Relaxed structures from a DFT study of Zn(C2H5) adsorbed on Rh(111)

They can include metastable forms and reference structures, such as a clean host or a free molecule. Learned potentials proposed many of the starting structures, and made any amorphous part.

A slab (C2H5Rh64Zn), relaxed in rev-vdW-DF2 with the first 32 atoms held:
72
Lattice="10.7803 0 0 -5.3901 9.336 0 0 0 25" pbc="T T F"
Rh 0 1.556 6
Rh 2.695 1.556 6
Rh 5.39 1.556 6
Rh 8.085 1.556 6
Rh -1.347 3.89 6
Rh 1.347 3.89 6
Rh 4.043 3.89 6
Rh 6.738 3.89 6
Rh -2.695 6.224 6
Rh 0 6.224 6
Rh 2.695 6.224 6
Rh 5.39 6.224 6
Rh -4.043 8.558 6
Rh -1.348 8.558 6
Rh 1.348 8.558 6
Rh 4.043 8.558 6
Rh 1.347 0.778 8.2
Rh 4.043 0.778 8.2
Rh 6.738 0.778 8.2
Rh 9.433 0.778 8.2
Rh 0 3.112 8.2
Rh 2.695 3.112 8.2
Rh 5.39 3.112 8.2
Rh 8.085 3.112 8.2
Rh -1.347 5.446 8.2
Rh 1.347 5.446 8.2
Rh 4.043 5.446 8.2
Rh 6.738 5.446 8.2
Rh -2.695 7.78 8.2
Rh 0 7.78 8.2
Rh 2.695 7.78 8.2
Rh 5.39 7.78 8.2
Rh 2.692 0.003 10.365
Rh 5.382 0.003 10.363
Rh 8.079 0.004 10.367
Rh 10.775 0.004 10.367
Rh 1.343 2.339 10.365
Rh 4.036 2.336 10.377
Rh 6.731 2.34 10.364
Rh 9.427 2.337 10.369
Rh -0.004 4.67 10.372
Rh 2.688 4.669 10.363
Rh 5.386 4.669 10.365
Rh 8.079 4.67 10.369
Rh -1.353 7.008 10.37
Rh 1.341 7.005 10.369
Rh 4.037 7.005 10.366
Rh 6.732 7.006 10.37
Rh 5.405 1.547 12.544
Rh -0.007 1.56 12.535
Rh 8.077 1.562 12.535
Rh -1.357 3.894 12.536
Rh 1.336 3.897 12.537
Rh 4.033 3.922 12.54
Rh 6.732 3.896 12.537
Rh -2.703 6.228 12.534
Rh -0.008 6.23 12.536
Rh 2.687 6.23 12.534
Rh 5.381 6.23 12.535
Rh -4.052 8.563 12.535
Rh -1.356 8.56 12.538
Rh 1.338 8.561 12.534
Rh 4.034 8.563 12.531
Rh 2.666 1.55 12.552
Zn 4.022 2.316 14.625
H 6.184 3.731 16.317
H 4.756 4.78 16.356
C 4.293 2.648 16.554
C 5.192 3.862 16.776
H 4.728 1.725 16.967
H 3.292 2.783 16.99
H 5.354 4.04 17.854

A slab (C2H5Rh64Zn), relaxed in rev-vdW-DF2 with the first 32 atoms held:
72
Lattice="10.7803 0 0 -5.3901 9.336 0 0 0 25" pbc="T T F"
Rh 0 1.556 6
Rh 2.695 1.556 6
Rh 5.39 1.556 6
Rh 8.085 1.556 6
Rh -1.347 3.89 6
Rh 1.347 3.89 6
Rh 4.043 3.89 6
Rh 6.738 3.89 6
Rh -2.695 6.224 6
Rh 0 6.224 6
Rh 2.695 6.224 6
Rh 5.39 6.224 6
Rh -4.043 8.558 6
Rh -1.348 8.558 6
Rh 1.348 8.558 6
Rh 4.043 8.558 6
Rh 1.347 0.778 8.2
Rh 4.043 0.778 8.2
Rh 6.738 0.778 8.2
Rh 9.433 0.778 8.2
Rh 0 3.112 8.2
Rh 2.695 3.112 8.2
Rh 5.39 3.112 8.2
Rh 8.085 3.112 8.2
Rh -1.347 5.446 8.2
Rh 1.347 5.446 8.2
Rh 4.043 5.446 8.2
Rh 6.738 5.446 8.2
Rh -2.695 7.78 8.2
Rh 0 7.78 8.2
Rh 2.695 7.78 8.2
Rh 5.39 7.78 8.2
Rh -0.003 0.003 10.369
Rh 2.692 0.004 10.373
Rh 5.382 0.003 10.37
Rh 8.077 0.004 10.37
Rh 1.341 2.338 10.36
Rh 4.037 2.335 10.37
Rh 6.734 2.338 10.359
Rh 9.427 2.337 10.369
Rh -0.005 4.672 10.37
Rh 2.691 4.67 10.369
Rh 5.384 4.67 10.369
Rh 8.08 4.672 10.369
Rh -1.353 7.003 10.36
Rh 1.341 7.007 10.369
Rh 4.037 7.006 10.366
Rh 6.733 7.007 10.37
Rh -0.009 1.561 12.533
Rh 2.668 1.571 12.545
Rh 5.402 1.57 12.537
Rh 8.078 1.562 12.533
Rh -1.355 3.896 12.535
Rh 1.34 3.897 12.533
Rh 4.034 3.898 12.541
Rh 6.731 3.896 12.534
Rh -2.703 6.229 12.533
Rh -0.008 6.231 12.534
Rh 2.688 6.229 12.533
Rh 5.38 6.23 12.533
Rh -4.054 8.562 12.543
Rh 1.34 8.562 12.542
Rh 4.035 8.562 12.533
Rh -1.355 8.549 12.552
Zn 4.034 0.77 14.633
H 5.717 2.747 16.319
H 4.058 3.37 16.301
C 4.186 1.197 16.556
C 4.716 2.614 16.757
H 4.852 0.436 16.991
H 3.182 1.062 16.985
H 4.795 2.857 17.831

A slab (C2H5Rh64Zn), relaxed in rev-vdW-DF2 with the first 32 atoms held:
72
Lattice="10.7803 0 0 -5.3901 9.336 0 0 0 25" pbc="T T F"
Rh 0 1.556 6
Rh 2.695 1.556 6
Rh 5.39 1.556 6
Rh 8.085 1.556 6
Rh -1.347 3.89 6
Rh 1.347 3.89 6
Rh 4.043 3.89 6
Rh 6.738 3.89 6
Rh -2.695 6.224 6
Rh 0 6.224 6
Rh 2.695 6.224 6
Rh 5.39 6.224 6
Rh -4.043 8.558 6
Rh -1.348 8.558 6
Rh 1.348 8.558 6
Rh 4.043 8.558 6
Rh 1.347 0.778 8.2
Rh 4.043 0.778 8.2
Rh 6.738 0.778 8.2
Rh 9.433 0.778 8.2
Rh 0 3.112 8.2
Rh 2.695 3.112 8.2
Rh 5.39 3.112 8.2
Rh 8.085 3.112 8.2
Rh -1.347 5.446 8.2
Rh 1.347 5.446 8.2
Rh 4.043 5.446 8.2
Rh 6.738 5.446 8.2
Rh -2.695 7.78 8.2
Rh 0 7.78 8.2
Rh 2.695 7.78 8.2
Rh 5.39 7.78 8.2
Rh 2.69 0.005 10.37
Rh 5.384 0.002 10.36
Rh 8.078 0.005 10.369
Rh 10.774 0.004 10.366
Rh 1.345 2.337 10.369
Rh 4.039 2.339 10.372
Rh 6.73 2.338 10.369
Rh 9.425 2.338 10.369
Rh -0.005 4.671 10.37
Rh 2.688 4.672 10.36
Rh 5.384 4.669 10.372
Rh 8.081 4.672 10.36
Rh -1.353 7.005 10.369
Rh 1.342 7.005 10.37
Rh 4.039 7.003 10.369
Rh 6.731 7.003 10.37
Rh 5.382 1.542 12.543
Rh -0.008 1.56 12.533
Rh 2.684 1.559 12.543
Rh 8.078 1.56 12.541
Rh -1.356 3.895 12.534
Rh 1.339 3.893 12.533
Rh 6.746 3.904 12.542
Rh -2.702 6.23 12.533
Rh -0.008 6.228 12.535
Rh 2.688 6.229 12.533
Rh 5.381 6.232 12.543
Rh -4.053 8.564 12.533
Rh -1.356 8.561 12.533
Rh 1.339 8.563 12.534
Rh 4.035 8.563 12.533
Rh 4.019 3.904 12.55
Zn 5.352 3.132 14.633
H 7.113 1.324 16.435
H 7.863 2.93 16.442
C 5.676 2.971 16.575
C 7.035 2.337 16.858
H 4.844 2.373 16.976
H 5.597 3.99 16.985
H 7.21 2.25 17.945

A slab (C2H5Rh64Zn), relaxed in rev-vdW-DF2 with the first 32 atoms held:
72
Lattice="10.7803 0 0 -5.3901 9.336 0 0 0 25" pbc="T T F"
Rh 0 1.556 6
Rh 2.695 1.556 6
Rh 5.39 1.556 6
Rh 8.085 1.556 6
Rh -1.347 3.89 6
Rh 1.347 3.89 6
Rh 4.043 3.89 6
Rh 6.738 3.89 6
Rh -2.695 6.224 6
Rh 0 6.224 6
Rh 2.695 6.224 6
Rh 5.39 6.224 6
Rh -4.043 8.558 6
Rh -1.348 8.558 6
Rh 1.348 8.558 6
Rh 4.043 8.558 6
Rh 1.347 0.778 8.2
Rh 4.043 0.778 8.2
Rh 6.738 0.778 8.2
Rh 9.433 0.778 8.2
Rh 0 3.112 8.2
Rh 2.695 3.112 8.2
Rh 5.39 3.112 8.2
Rh 8.085 3.112 8.2
Rh -1.347 5.446 8.2
Rh 1.347 5.446 8.2
Rh 4.043 5.446 8.2
Rh 6.738 5.446 8.2
Rh -2.695 7.78 8.2
Rh 0 7.78 8.2
Rh 2.695 7.78 8.2
Rh 5.39 7.78 8.2
Rh 2.692 0.003 10.369
Rh 5.386 0.004 10.37
Rh 8.078 0.006 10.37
Rh 10.772 0.004 10.369
Rh -1.351 2.338 10.359
Rh 1.341 2.337 10.37
Rh 4.036 2.338 10.36
Rh 6.733 2.335 10.372
Rh -0.006 4.67 10.369
Rh 2.689 4.671 10.369
Rh 5.386 4.669 10.369
Rh 8.078 4.669 10.37
Rh -1.353 7.006 10.369
Rh 1.342 7.004 10.36
Rh 4.035 7.007 10.37
Rh 6.731 7.005 10.366
Rh -0.01 1.56 12.534
Rh 2.686 1.559 12.533
Rh 5.364 1.572 12.544
Rh -1.356 3.894 12.533
Rh 1.339 3.894 12.534
Rh 4.034 3.896 12.533
Rh 6.729 3.898 12.543
Rh -2.705 6.23 12.533
Rh -0.009 6.227 12.533
Rh 2.686 6.227 12.533
Rh 5.383 6.229 12.533
Rh 1.341 8.542 12.538
Rh -4.05 8.562 12.533
Rh -1.359 8.561 12.541
Rh 4.035 8.562 12.542
Rh 8.089 1.567 12.551
Zn 6.742 0.797 14.632
H 0.299 7.774 16.336
H -0.98 9.001 16.311
C 6.426 0.489 16.558
C -0.014 8.737 16.768
H 7.4 0.221 16.993
H 6.115 1.457 16.98
H -0.198 8.569 17.843

A slab (C2H5Rh64Zn), relaxed in rev-vdW-DF2 with the first 32 atoms held:
72
Lattice="10.7803 0 0 -5.3901 9.336 0 0 0 25" pbc="T T F"
Rh 0 1.556 6
Rh 2.695 1.556 6
Rh 5.39 1.556 6
Rh 8.085 1.556 6
Rh -1.347 3.89 6
Rh 1.347 3.89 6
Rh 4.043 3.89 6
Rh 6.738 3.89 6
Rh -2.695 6.224 6
Rh 0 6.224 6
Rh 2.695 6.224 6
Rh 5.39 6.224 6
Rh -4.043 8.558 6
Rh -1.348 8.558 6
Rh 1.348 8.558 6
Rh 4.043 8.558 6
Rh 1.347 0.778 8.2
Rh 4.043 0.778 8.2
Rh 6.738 0.778 8.2
Rh 9.433 0.778 8.2
Rh 0 3.112 8.2
Rh 2.695 3.112 8.2
Rh 5.39 3.112 8.2
Rh 8.085 3.112 8.2
Rh -1.347 5.446 8.2
Rh 1.347 5.446 8.2
Rh 4.043 5.446 8.2
Rh 6.738 5.446 8.2
Rh -2.695 7.78 8.2
Rh 0 7.78 8.2
Rh 2.695 7.78 8.2
Rh 5.39 7.78 8.2
Rh -0.003 0.003 10.366
Rh 2.687 0.002 10.362
Rh 5.384 0.004 10.367
Rh 8.081 0.004 10.367
Rh -1.352 2.339 10.365
Rh 1.34 2.337 10.377
Rh 4.036 2.34 10.364
Rh 6.733 2.337 10.369
Rh -0.006 4.669 10.364
Rh 2.691 4.669 10.366
Rh 5.384 4.671 10.369
Rh 8.081 4.67 10.372
Rh -1.353 7.005 10.369
Rh 1.342 7.005 10.366
Rh 4.037 7.006 10.37
Rh 6.732 7.008 10.37
Rh 2.712 1.546 12.54
Rh 5.383 1.562 12.535
Rh 8.079 1.56 12.535
Rh -1.359 3.897 12.537
Rh 1.338 3.921 12.542
Rh 4.037 3.896 12.537
Rh 6.728 3.894 12.536
Rh -2.703 6.231 12.536
Rh -0.007 6.23 12.534
Rh 2.687 6.23 12.535
Rh 5.383 6.228 12.534
Rh -4.05 8.56 12.538
Rh -1.356 8.561 12.534
Rh 1.339 8.563 12.531
Rh 4.034 8.563 12.536
Rh -0.028 1.551 12.554
Zn 1.325 2.316 14.625
H 3.937 2.685 16.23
H 3.116 4.256 16.227
C 1.771 2.554 16.536
C 3.117 3.257 16.69
H 1.77 1.548 16.982
H 0.945 3.13 16.979
H 3.371 3.392 17.756
